Relaxed structures: R-3c Zr3O(0001) on Pm-3n V3Si(111)

4 cells of Zr3O(0001) on 3 of V3Si(111), with [1-210] along [1-21]; the film is strained by +1.4% and +1.4% in the plane and −0.9% along its normal. The learned potential PET-MAD placed the film on the substrate, for up to three pairs of terminations. DFT then relaxed up to 6 Å on each side of the interface, with the rest of the substrate held and the rest of the film rigid, and the same atoms of each slab alone.

The interface (20 O, 27 Si, 81 V and 60 Zr atoms), relaxed in r2SCAN+rVV10:
188
Lattice="0 11.4476 0 -9.9139 -5.7238 0 0 0 38.4" pbc="T T F"
V -8.152 -3.683 7.294
V -5.724 -2.561 7.293
V -9.281 0.502 7.291
V -2.671 0.502 7.291
V -4.848 2.041 7.294
V -9.028 3.163 7.293
V -2.419 3.163 7.293
V -5.976 6.226 7.291
V -1.543 7.765 7.294
Si -3.309 -1.91 7.897
Si -6.614 3.814 7.897
Si -0.004 3.814 7.897
V -7.364 -1.504 8.456
V -4.936 0.099 8.456
V -7.537 1.404 8.457
V -0.928 1.404 8.457
V -4.059 4.22 8.456
V -8.241 5.822 8.456
V -1.632 5.822 8.456
V -4.232 7.128 8.457
V -0.754 9.943 8.456
Si -6.613 -3.817 9.283
Si -3.308 1.906 9.283
Si -0.004 7.63 9.283
V -9.107 -3.382 9.811
V -4.989 -1.872 9.811
V -9.043 -0.471 9.809
V -2.434 -0.471 9.809
V -5.802 2.342 9.811
V -8.294 3.852 9.811
V -1.685 3.852 9.811
V -5.739 5.253 9.809
V -2.498 8.066 9.811
Si -6.612 0 10.496
Si -0.003 0 10.496
Si -3.308 5.724 10.496
V -7.444 -2.367 11.195
V -4.143 0.461 11.196
V -8.244 1.906 11.194
V -1.635 1.906 11.194
V -4.139 3.357 11.195
V -7.447 6.184 11.196
V -0.838 6.185 11.196
V -4.939 7.629 11.194
V -0.834 9.081 11.195
Si -3.306 -1.908 11.822
Si -6.611 3.815 11.822
Si -0.002 3.815 11.822
V -9.088 -4.293 12.501
V -5.783 -1.431 12.501
V -8.262 0 12.501
V -1.652 0 12.501
V -5.783 1.431 12.501
V -9.088 4.293 12.501
V -2.479 4.293 12.501
V -4.957 5.724 12.501
V -2.479 7.155 12.501
Si -6.61 -3.816 13.196
Si -3.305 1.908 13.193
Si -0.001 7.631 13.2
V -8.254 -1.914 13.849
V -4.136 -0.467 13.856
V -7.446 2.38 13.858
V -0.835 2.374 13.855
V -4.944 3.816 13.852
V -7.433 5.254 13.851
V -0.826 5.255 13.858
V -4.141 8.106 13.851
V -1.641 9.536 13.856
Si -6.615 -0.001 14.511
Si -9.913 5.718 14.509
Si -3.302 5.726 14.511
V -8.259 -3.829 15.238
V -5.792 -2.378 15.236
V -9.081 0.473 15.248
V -2.469 0.477 15.229
V -4.96 1.899 15.232
V -9.084 3.348 15.247
V -2.482 3.349 15.23
V -5.769 6.206 15.237
V -1.656 7.629 15.249
Si -9.91 -1.922 15.822
Si -3.316 -1.904 15.823
Si -6.597 3.825 15.822
V -7.475 -1.49 16.512
V -4.891 -0.003 16.506
V -7.461 1.496 16.502
V -0.854 1.485 16.506
V -4.163 4.233 16.511
V -8.193 5.715 16.509
V -1.578 5.715 16.5
V -4.158 7.217 16.512
V -0.869 9.956 16.502
Si -6.608 -3.816 17.345
Si -3.302 1.906 17.345
Si -9.911 1.908 17.423
V -9.087 -3.324 17.837
V -4.939 -1.919 17.837
V -9.123 -0.545 17.833
V -2.533 -0.51 17.828
V -5.784 2.448 17.827
V -8.176 3.819 17.836
V -1.59 3.783 17.828
V -5.795 5.242 17.834
V -2.517 8.175 17.836
Si -6.608 0 18.196
Si -9.913 5.718 18.197
Si -3.296 5.724 18.198
Zr -8.194 1.244 19.85
Zr -6.925 -2.008 19.864
Zr -8.015 6.449 19.865
Zr -1.423 6.483 19.852
Zr -4.882 7.005 19.861
Zr -0.275 9.448 19.855
Zr -4.884 0.887 19.957
Zr -1.627 1.048 19.955
Zr -3.389 3.787 19.958
Zr -3.357 -1.825 20.129
Zr -0.037 3.728 20.13
Zr -6.505 3.827 20.128
O -6.607 7.632 21.249
O -1.64 -0.912 21.348
O -6.576 1.881 21.346
O -1.688 4.76 21.348
Zr -8.265 -2.976 22.549
Zr -5.051 -2.797 22.551
Zr -6.585 0.043 22.582
Zr -3.285 -0.037 22.629
Zr -0.044 -0.001 22.584
Zr -8.276 2.831 22.585
Zr -4.999 2.867 22.63
Zr -1.623 2.902 22.631
Zr -3.277 5.686 22.582
Zr -6.5 5.778 22.551
Zr -0.017 5.756 22.588
Zr -1.615 8.591 22.588
O -9.912 -3.821 23.856
O -4.961 -0.947 23.856
O -9.912 1.91 23.85
O -4.948 4.775 23.857
Zr -8.302 -4.793 25.128
Zr -9.869 -1.931 25.128
Zr -6.607 -1.854 25.128
Zr -3.345 -1.931 25.128
Zr -8.302 0.931 25.128
Zr -4.912 0.931 25.128
Zr -1.65 1.008 25.128
Zr -9.869 3.793 25.128
Zr -3.345 3.793 25.128
Zr -6.607 3.87 25.128
Zr -4.912 6.655 25.128
Zr -1.65 6.732 25.128
O -8.262 -0.953 26.413
O -3.305 1.909 26.413
O -8.262 4.771 26.413
O -3.305 7.633 26.413
Zr -8.201 -2.833 27.683
Zr -9.913 -0.061 27.687
Zr -6.658 0.034 27.685
Zr -3.244 0.029 27.683
Zr -4.956 2.801 27.687
Zr -8.201 2.891 27.683
Zr -1.701 2.896 27.685
Zr -9.913 5.663 27.687
Zr -6.658 5.757 27.685
Zr -3.244 5.753 27.683
Zr -4.956 8.525 27.687
Zr -1.701 8.619 27.685
O -6.611 -3.816 28.919
O -1.654 -0.954 28.919
O -6.611 1.908 28.919
O -1.654 4.77 28.919
Zr -8.319 -4.697 30.182
Zr -6.52 -1.894 30.173
Zr -3.362 -1.835 30.182
Zr -4.981 0.879 30.177
Zr -8.319 1.027 30.182
Zr -1.563 0.967 30.173
Zr -0.024 3.741 30.177
Zr -6.52 3.829 30.173
Zr -3.362 3.889 30.182
Zr -4.981 6.603 30.177
Zr -1.563 6.691 30.173
Zr -0.024 9.464 30.177
O -4.959 -0.952 31.171
O -0.002 1.91 31.171
O -4.959 4.772 31.171
O -0.002 7.633 31.171

The strained slab of R-3c Zr3O(0001) alone (20 O and 60 Zr atoms), relaxed in r2SCAN+rVV10:
80
Lattice="0 11.4476 0 -9.9139 -5.7238 0 0 0 25.6" pbc="T T F"
Zr -9.909 -1.892 7.26
Zr -6.619 -1.937 7.257
Zr -8.242 0.939 7.269
Zr -1.662 0.925 7.257
Zr -4.953 0.97 7.26
Zr -9.909 3.832 7.26
Zr -6.619 3.787 7.257
Zr -3.285 3.801 7.269
Zr -1.662 6.648 7.257
Zr -8.241 6.663 7.269
Zr -4.952 6.694 7.26
Zr -3.284 9.525 7.269
O -6.602 1.902 8.498
O -1.646 4.764 8.497
O -6.602 7.626 8.497
O -1.646 10.488 8.497
Zr -8.264 -2.929 9.725
Zr -4.999 -2.828 9.723
Zr -3.307 -0.067 9.725
Zr -6.542 0.014 9.721
Zr -0.042 0.034 9.723
Zr -8.264 2.795 9.725
Zr -4.999 2.896 9.724
Zr -1.585 2.876 9.721
Zr -6.542 5.738 9.721
Zr -3.307 5.657 9.725
Zr -0.042 5.758 9.724
Zr -1.585 8.6 9.721
O -9.907 -3.82 11.019
O -4.95 -0.958 11.019
O -9.907 1.903 11.019
O -4.95 4.765 11.019
Zr -9.865 -1.938 12.316
Zr -6.603 -1.86 12.316
Zr -8.297 0.924 12.315
Zr -4.908 0.924 12.316
Zr -1.646 1.002 12.316
Zr -9.865 3.786 12.316
Zr -3.34 3.786 12.315
Zr -6.603 3.863 12.316
Zr -8.297 6.648 12.315
Zr -4.908 6.648 12.316
Zr -1.646 6.725 12.316
Zr -3.34 9.51 12.315
O -8.258 -0.96 13.6
O -3.301 1.902 13.6
O -8.258 4.764 13.6
O -3.301 7.626 13.6
Zr -8.197 -2.839 14.87
Zr -9.909 -0.068 14.874
Zr -6.654 0.027 14.872
Zr -3.24 0.023 14.87
Zr -4.952 2.794 14.874
Zr -8.197 2.884 14.87
Zr -1.697 2.889 14.872
Zr -9.909 5.656 14.874
Zr -3.24 5.746 14.87
Zr -6.654 5.751 14.872
Zr -4.952 8.518 14.874
Zr -1.697 8.613 14.872
O -6.606 1.901 16.106
O -1.649 4.763 16.106
O -6.606 7.625 16.106
O -1.649 10.487 16.106
Zr -8.315 -4.703 17.369
Zr -6.516 -1.901 17.36
Zr -3.358 -1.841 17.369
Zr -4.976 0.872 17.364
Zr -8.315 1.02 17.369
Zr -1.559 0.961 17.36
Zr -0.02 3.734 17.364
Zr -6.516 3.823 17.36
Zr -3.358 3.882 17.369
Zr -4.976 6.596 17.364
Zr -1.559 6.685 17.36
Zr -0.02 9.458 17.364
O -9.911 -3.821 18.358
O -4.955 -0.959 18.358
O -9.911 1.903 18.358
O -4.955 4.765 18.358

The interface (20 O, 27 Si, 81 V and 60 Zr atoms), relaxed in r2SCAN+rVV10:
188
Lattice="0 11.4476 0 -9.9139 -5.7238 0 0 0 38.4" pbc="T T F"
Si -6.615 -0.003 7.115
Si -0.006 -0.003 7.115
Si -3.311 5.721 7.115
V -8.255 -3.694 7.688
V -5.683 -2.454 7.686
V -9.207 0.425 7.689
V -2.598 0.425 7.689
V -4.951 2.029 7.688
V -8.988 3.269 7.686
V -2.378 3.269 7.686
V -5.903 6.149 7.689
V -1.646 7.753 7.688
Si -3.308 -1.907 8.44
Si -6.612 3.816 8.44
Si -0.003 3.816 8.44
V -7.38 -1.501 8.926
V -4.928 0.085 8.924
V -7.528 1.418 8.924
V -0.919 1.418 8.924
V -4.075 4.222 8.926
V -8.232 5.809 8.924
V -1.623 5.809 8.924
V -4.223 7.141 8.924
V -0.77 9.946 8.926
Si -6.613 -3.815 9.652
Si -3.308 1.909 9.652
Si -0.004 7.633 9.652
V -9.079 -3.376 10.305
V -4.998 -1.9 10.309
V -9.064 -0.446 10.306
V -2.454 -0.446 10.306
V -5.774 2.348 10.305
V -8.303 3.824 10.309
V -1.693 3.824 10.309
V -5.759 5.278 10.306
V -2.47 8.072 10.305
Si -6.612 0 10.949
Si -0.003 0 10.949
Si -3.307 5.724 10.949
V -7.437 -2.374 11.642
V -4.139 0.471 11.642
V -8.254 1.905 11.641
V -1.645 1.905 11.641
V -4.132 3.35 11.642
V -7.443 6.195 11.642
V -0.834 6.195 11.642
V -4.949 7.629 11.641
V -0.828 9.074 11.642
Si -3.305 -1.908 12.295
Si -6.609 3.816 12.295
Si 0 3.816 12.295
V -9.088 -4.293 12.969
V -5.783 -1.431 12.969
V -8.262 0 12.969
V -1.652 0 12.969
V -5.783 1.431 12.969
V -9.088 4.293 12.969
V -2.479 4.293 12.969
V -4.957 5.724 12.969
V -2.479 7.155 12.969
Si -6.608 -3.815 13.65
Si -3.305 1.909 13.639
Si 0 7.633 13.649
V -8.227 -1.912 14.305
V -4.156 -0.441 14.305
V -0.844 2.345 14.305
V -7.455 2.354 14.307
V -4.913 3.821 14.306
V -7.449 5.279 14.304
V -0.843 5.279 14.304
V -4.152 8.083 14.304
V -1.615 9.538 14.307
Si -6.618 -0.002 14.97
Si -9.908 5.718 14.969
Si -3.303 5.732 14.968
V -8.245 -3.858 15.683
V -5.83 -2.378 15.683
V -9.075 0.495 15.683
V -2.443 0.519 15.671
V -4.938 1.859 15.673
V -9.112 3.339 15.684
V -2.534 3.346 15.676
V -5.751 6.236 15.679
V -1.642 7.612 15.685
Si -3.314 -1.894 16.169
Si -6.594 3.821 16.169
Si -0.004 3.802 16.169
V -7.483 -1.401 17.039
V -8.259 5.667 17.039
V -4.08 7.184 17.044
V -5 -0.017 17.069
V -7.402 1.416 17.055
V -0.788 1.403 17.071
V -4.12 4.344 17.072
V -1.683 5.704 17.054
V -0.823 10.054 17.059
Si -9.911 1.906 17.749
Si -3.303 1.905 17.736
Si -6.605 7.629 17.725
V -2.731 -0.49 18.142
V -5.666 2.614 18.14
V -1.514 3.604 18.136
V -8.996 -3.18 18.152
V -4.863 -2.058 18.154
V -9.361 -0.543 18.165
V -8.068 3.612 18.161
V -5.959 5.241 18.157
V -2.393 8.376 18.154
Zr -8.126 1.182 19.945
Zr -1.51 6.447 19.948
Zr -6.885 -1.947 20.015
Zr -8.086 6.451 20.01
Zr -4.843 6.931 20.014
Zr -0.266 9.531 19.95
Zr -4.929 0.842 20.062
Zr -1.564 1.023 20.063
Zr -3.403 3.847 20.069
Zr -3.37 -1.82 20.436
Zr -0.038 3.705 20.436
Zr -6.489 3.826 20.438
O -6.606 7.627 21.388
O -1.629 -0.91 21.519
O -6.573 1.865 21.517
O -1.696 4.758 21.518
Zr -8.198 -2.888 22.738
Zr -6.664 0.007 22.708
Zr -9.888 5.662 22.708
Zr -6.613 5.783 22.738
Zr -3.261 5.766 22.707
Zr -5.002 8.543 22.738
Zr -9.909 -0.031 22.762
Zr -3.206 0.056 22.787
Zr -4.946 2.749 22.787
Zr -8.234 2.869 22.762
Zr -1.742 2.907 22.789
Zr -1.669 8.596 22.763
O -8.258 -0.978 24.006
O -3.3 1.905 24.044
O -8.239 4.775 24.006
O -3.317 7.638 24.006
Zr -9.866 -1.937 25.292
Zr -6.604 -1.863 25.291
Zr -8.302 0.924 25.291
Zr -4.909 0.925 25.292
Zr -1.647 0.999 25.291
Zr -9.866 3.787 25.292
Zr -3.345 3.786 25.291
Zr -6.604 3.861 25.291
Zr -8.302 6.648 25.291
Zr -4.909 6.649 25.292
Zr -1.647 6.723 25.291
Zr -3.345 9.51 25.291
O -9.91 -3.817 26.576
O -4.953 -0.955 26.576
O -9.91 1.907 26.576
O -4.953 4.769 26.576
Zr -8.251 -2.93 27.846
Zr -5.005 -2.837 27.848
Zr -3.294 -0.068 27.846
Zr -0.048 0.024 27.848
Zr -8.251 2.794 27.846
Zr -5.005 2.886 27.848
Zr -3.294 5.655 27.846
Zr -0.048 5.748 27.848
Zr -6.551 0.028 27.85
Zr -1.594 2.89 27.85
Zr -6.551 5.752 27.85
Zr -1.594 8.614 27.85
O -6.604 1.908 29.082
O -1.647 4.77 29.082
O -6.604 7.632 29.082
O -1.647 10.494 29.082
Zr -9.855 -1.851 30.34
Zr -6.696 -1.896 30.345
Zr -8.223 0.869 30.336
Zr -4.898 1.011 30.34
Zr -1.739 0.966 30.345
Zr -3.266 3.731 30.336
Zr -6.696 3.828 30.345
Zr -9.855 3.873 30.34
Zr -8.223 6.593 30.336
Zr -4.898 6.735 30.34
Zr -1.739 6.69 30.345
Zr -3.266 9.455 30.336
O -8.258 -0.955 31.334
O -3.301 1.907 31.334
O -8.258 4.769 31.334
O -3.301 7.631 31.334

The interface (20 O, 27 Si, 81 V and 60 Zr atoms), relaxed in r2SCAN+rVV10:
188
Lattice="0 11.4476 0 -9.9139 -5.7238 0 0 0 38.4" pbc="T T F"
Si -6.615 -0.003 7.544
Si -0.006 -0.003 7.544
Si -3.311 5.721 7.544
V -8.255 -3.694 8.117
V -5.683 -2.454 8.115
V -9.207 0.425 8.118
V -2.598 0.425 8.118
V -4.951 2.029 8.117
V -8.988 3.269 8.115
V -2.378 3.269 8.115
V -5.903 6.149 8.118
V -1.646 7.753 8.117
Si -3.308 -1.907 8.869
Si -6.612 3.816 8.869
Si -0.003 3.816 8.869
V -7.38 -1.501 9.355
V -4.928 0.085 9.354
V -7.528 1.418 9.353
V -0.919 1.418 9.353
V -4.075 4.222 9.355
V -8.232 5.809 9.354
V -1.623 5.809 9.354
V -4.223 7.141 9.353
V -0.77 9.946 9.355
Si -6.613 -3.815 10.081
Si -3.308 1.909 10.081
Si -0.004 7.633 10.081
V -9.079 -3.376 10.735
V -4.998 -1.9 10.738
V -9.064 -0.446 10.736
V -2.454 -0.446 10.736
V -5.774 2.348 10.735
V -8.303 3.824 10.738
V -1.693 3.824 10.738
V -5.759 5.278 10.736
V -2.47 8.072 10.735
Si -6.612 0 11.379
Si -0.003 0 11.379
Si -3.307 5.724 11.379
V -7.437 -2.374 12.071
V -4.139 0.471 12.071
V -8.254 1.905 12.07
V -1.645 1.905 12.07
V -4.132 3.35 12.071
V -7.443 6.195 12.071
V -0.834 6.195 12.071
V -4.949 7.629 12.07
V -0.828 9.074 12.071
Si -3.305 -1.908 12.724
Si -6.609 3.816 12.724
Si 0 3.816 12.724
V -9.088 -4.293 13.399
V -5.783 -1.431 13.399
V -8.262 0 13.399
V -1.652 0 13.399
V -5.783 1.431 13.399
V -9.088 4.293 13.399
V -2.479 4.293 13.399
V -4.957 5.724 13.399
V -2.479 7.155 13.399
Si -6.606 -3.815 14.1
Si -3.301 1.914 14.073
Si -0.007 7.635 14.065
V -4.146 -0.455 14.728
V -7.458 2.352 14.724
V -0.83 2.357 14.735
V -4.935 3.829 14.727
V -0.857 5.28 14.734
V -1.614 9.558 14.745
V -8.222 -1.923 14.752
V -7.442 5.283 14.75
V -4.151 8.082 14.771
Si -9.877 -5.701 15.407
Si -6.598 -0.054 15.4
Si -3.35 5.729 15.428
V -5.002 1.893 16.016
V -9.073 0.472 16.056
V -2.452 0.516 16.08
V -9.123 3.351 16.071
V -2.5 3.361 16.078
V -1.668 7.624 16.071
V -8.241 -3.818 16.183
V -5.787 -2.406 16.169
V -5.791 6.222 16.178
Si -9.9 -1.911 16.631
Si -3.303 -1.874 16.646
Si -6.618 3.835 16.619
V -7.434 1.391 17.33
V -0.713 1.458 17.417
V -1.692 5.691 17.36
V -0.819 10.138 17.416
V -5.004 -0.064 17.508
V -4.189 4.315 17.573
V -7.363 -1.347 17.669
V -8.388 5.739 17.69
V -4.058 7.065 17.65
Si -3.405 1.935 17.89
Si -9.911 1.876 18.061
Si -6.58 7.641 18.224
V -9.598 -0.443 18.614
V -5.804 2.454 18.553
V -8.085 3.339 18.58
V -1.503 3.658 18.629
V -6.133 5.202 18.65
V -2.119 8.552 18.578
V -8.956 -3.038 18.684
V -4.684 -2.19 18.695
V -2.703 -0.41 18.655
O -8.185 -1.245 19.595
O -2.931 1.635 19.639
O -7.986 4.913 19.621
O -3.506 7.722 19.571
Zr -4.704 0.65 20.53
Zr -8.144 1.045 20.497
Zr -1.505 6.546 20.497
Zr -3.452 3.662 20.562
Zr -0.02 9.511 20.555
Zr -6.544 -1.907 20.717
Zr -1.263 1.075 20.708
Zr -4.856 6.597 20.714
Zr -8.095 6.652 20.764
Zr -6.562 3.811 20.945
Zr -9.745 -1.91 21.023
Zr -3.247 9.368 21.007
O -9.817 1.873 21.913
O -4.895 -1.014 22.101
O -4.835 4.724 22.067
O -9.71 -3.869 22.157
Zr -3.139 5.609 23.247
Zr -3.189 -0.077 23.349
Zr -9.819 0.033 23.298
Zr -6.47 0.022 23.27
Zr -8.19 2.767 23.29
Zr -9.832 5.661 23.327
Zr -1.471 8.523 23.294
Zr -8.131 -2.99 23.409
Zr -4.86 2.83 23.357
Zr -1.506 2.814 23.383
Zr -6.403 5.695 23.382
Zr -4.93 8.576 23.371
O -6.509 1.867 24.594
O -1.521 4.729 24.599
O -6.484 7.568 24.635
O -1.538 10.425 24.597
Zr -6.534 -1.987 25.882
Zr -9.792 -1.912 25.881
Zr -8.098 0.876 25.882
Zr -1.577 0.875 25.882
Zr -4.835 0.95 25.881
Zr -6.534 3.737 25.882
Zr -3.14 3.738 25.882
Zr -9.792 3.812 25.881
Zr -8.098 6.6 25.882
Zr -1.577 6.599 25.882
Zr -4.835 6.674 25.881
Zr -3.14 9.462 25.882
O -8.145 -1.005 27.174
O -3.188 1.857 27.174
O -8.145 4.719 27.174
O -3.188 7.581 27.174
Zr -8.196 -2.889 28.448
Zr -6.48 -0.118 28.442
Zr -3.239 -0.027 28.448
Zr -1.523 2.744 28.442
Zr -8.196 2.835 28.448
Zr -6.48 5.606 28.442
Zr -3.239 5.697 28.448
Zr -1.523 8.468 28.442
Zr -9.741 -0.018 28.455
Zr -4.784 2.844 28.455
Zr -9.741 5.706 28.455
Zr -4.784 8.568 28.455
O -9.794 -3.863 29.676
O -4.837 -1.001 29.676
O -9.794 1.861 29.676
O -4.837 4.723 29.676
Zr -9.793 -1.984 30.952
Zr -6.468 -1.934 30.952
Zr -8.149 0.914 30.951
Zr -4.836 0.878 30.952
Zr -1.512 0.928 30.952
Zr -9.793 3.74 30.952
Zr -6.468 3.79 30.952
Zr -3.192 3.776 30.951
Zr -8.149 6.638 30.951
Zr -4.836 6.602 30.952
Zr -1.512 6.652 30.952
Zr -3.192 9.499 30.951

The strained slab of R-3c Zr3O(0001) alone (20 O and 60 Zr atoms), relaxed in r2SCAN+rVV10:
80
Lattice="0 11.4476 0 -9.9139 -5.7238 0 0 0 25.6" pbc="T T F"
O -8.183 -1.065 7.226
O -3.226 1.796 7.226
O -8.183 4.658 7.226
O -3.226 7.52 7.226
Zr -9.747 -2.013 8.212
Zr -6.577 -1.935 8.211
Zr -8.229 0.762 8.21
Zr -4.79 0.849 8.212
Zr -1.62 0.927 8.211
Zr -3.272 3.624 8.21
Zr -9.747 3.711 8.212
Zr -6.577 3.789 8.211
Zr -8.229 6.486 8.21
Zr -4.79 6.573 8.212
Zr -1.621 6.65 8.211
Zr -3.272 9.348 8.21
O -9.835 -3.923 9.474
O -4.878 -1.061 9.474
O -9.835 1.801 9.475
O -4.878 4.663 9.475
Zr -8.182 -3.018 10.709
Zr -3.225 -0.156 10.709
Zr -9.878 -0.084 10.709
Zr -6.489 -0.082 10.706
Zr -8.182 2.706 10.709
Zr -4.921 2.778 10.709
Zr -1.532 2.78 10.706
Zr -9.878 5.64 10.709
Zr -6.489 5.642 10.706
Zr -3.225 5.568 10.709
Zr -4.921 8.502 10.709
Zr -1.532 8.503 10.706
O -6.532 1.798 11.996
O -1.575 4.66 11.996
O -6.532 7.522 11.996
O -1.575 10.384 11.996
Zr -9.834 -1.967 13.283
Zr -6.576 -2.042 13.284
Zr -8.139 0.821 13.284
Zr -1.619 0.82 13.284
Zr -4.878 0.895 13.283
Zr -6.576 3.682 13.284
Zr -3.183 3.683 13.284
Zr -9.834 3.757 13.283
Zr -8.139 6.545 13.284
Zr -1.619 6.544 13.284
Zr -4.878 6.619 13.283
Zr -3.183 9.407 13.284
O -8.187 -1.06 14.576
O -3.231 1.802 14.576
O -8.187 4.664 14.576
O -3.231 7.526 14.576
Zr -8.238 -2.945 15.85
Zr -6.522 -0.173 15.845
Zr -3.281 -0.083 15.85
Zr -1.565 2.689 15.845
Zr -8.238 2.779 15.85
Zr -6.522 5.551 15.845
Zr -3.281 5.641 15.85
Zr -1.565 8.412 15.845
Zr -9.783 -0.073 15.857
Zr -4.826 2.789 15.857
Zr -9.783 5.651 15.857
Zr -4.826 8.513 15.857
O -9.836 -3.918 17.079
O -4.879 -1.056 17.079
O -9.836 1.806 17.079
O -4.879 4.668 17.079
Zr -9.835 -2.039 18.354
Zr -6.511 -1.99 18.354
Zr -4.878 0.823 18.354
Zr -8.191 0.858 18.353
Zr -1.554 0.872 18.354
Zr -9.835 3.685 18.354
Zr -6.511 3.734 18.354
Zr -3.234 3.72 18.353
Zr -4.878 6.547 18.354
Zr -8.191 6.582 18.353
Zr -1.554 6.596 18.354
Zr -3.234 9.444 18.353
